Relaxed crystal structures

CsCaNi4As4 (P4/mmm), relaxed in r2SCAN:
{"group": "P4/mmm", "cell": {"a": 4.02, "c": 12.202}, "sites": [["Cs", "1a", 0, 0, 0], ["Ca", "1d", 0.5, 0.5, 0.5], ["Ni", "4i", 0, 0.5, 0.2924], ["As", "2g", 0, 0, 0.3877], ["As", "2h", 0.5, 0.5, 0.1954]]}

KCaFe4As4 (P4/mmm), relaxed in r2SCAN:
{"group": "P4/mmm", "cell": {"a": 3.899, "c": 13.167}, "sites": [["K", "1a", 0, 0, 0], ["Ca", "1d", 0.5, 0.5, 0.5], ["Fe", "4i", 0, 0.5, 0.2662], ["As", "2g", 0, 0, 0.3775], ["As", "2h", 0.5, 0.5, 0.1582]]}

KSrRu4As4 (P4/mmm), relaxed in r2SCAN:
{"group": "P4/mmm", "cell": {"a": 4.144, "c": 12.084}, "sites": [["K", "1a", 0, 0, 0], ["Sr", "1d", 0.5, 0.5, 0.5], ["Ru", "4i", 0, 0.5, 0.2649], ["As", "2g", 0, 0, 0.3652], ["As", "2h", 0.5, 0.5, 0.1618]]}

KSrRh4As4 (P4/mmm), relaxed in r2SCAN:
{"group": "P4/mmm", "cell": {"a": 4.017, "c": 12.808}, "sites": [["K", "1a", 0, 0, 0], ["Sr", "1d", 0.5, 0.5, 0.5], ["Rh", "4i", 0, 0.5, 0.2596], ["As", "2g", 0, 0, 0.3679], ["As", "2h", 0.5, 0.5, 0.1522]]}

KNaRu4As4 (P4/mmm), relaxed in r2SCAN:
{"group": "P4/mmm", "cell": {"a": 4.154, "c": 11.395}, "sites": [["K", "1a", 0, 0, 0], ["Na", "1d", 0.5, 0.5, 0.5], ["Ru", "4i", 0, 0.5, 0.2825], ["As", "2g", 0, 0, 0.3867], ["As", "2h", 0.5, 0.5, 0.1746]]}

KRu2As2 (I4/mmm), relaxed in r2SCAN:
{"group": "I4/mmm", "cell": {"a": 4.05, "c": 13.155}, "sites": [["K", "2a", 0, 0, 0], ["Ru", "4d", 0, 0.5, 0.25], ["As", "4e", 0, 0, 0.3502]]}

KNaRh4As4 (P4/mmm), relaxed in r2SCAN:
{"group": "P4/mmm", "cell": {"a": 3.991, "c": 12.772}, "sites": [["K", "1a", 0, 0, 0], ["Na", "1d", 0.5, 0.5, 0.5], ["Rh", "4i", 0, 0.5, 0.2638], ["As", "2g", 0, 0, 0.3717], ["As", "2h", 0.5, 0.5, 0.1556]]}

KCaCo4As4 (P4/mmm), relaxed in r2SCAN:
{"group": "P4/mmm", "cell": {"a": 3.763, "c": 12.62}, "sites": [["K", "1a", 0, 0, 0], ["Ca", "1d", 0.5, 0.5, 0.5], ["Co", "4i", 0, 0.5, 0.2695], ["As", "2g", 0, 0, 0.3727], ["As", "2h", 0.5, 0.5, 0.1649]]}

KNaCo4As4 (P4/mmm), relaxed in r2SCAN:
{"group": "P4/mmm", "cell": {"a": 3.731, "c": 12.911}, "sites": [["K", "1a", 0, 0, 0], ["Na", "1d", 0.5, 0.5, 0.5], ["Co", "4i", 0, 0.5, 0.2661], ["As", "2g", 0, 0, 0.3679], ["As", "2h", 0.5, 0.5, 0.1634]]}

KCaRu4As4 (P4/mmm), relaxed in r2SCAN:
{"group": "P4/mmm", "cell": {"a": 4.172, "c": 11.417}, "sites": [["K", "1a", 0, 0, 0], ["Ca", "1d", 0.5, 0.5, 0.5], ["Ru", "4i", 0, 0.5, 0.2793], ["As", "2g", 0, 0, 0.3816], ["As", "2h", 0.5, 0.5, 0.1713]]}
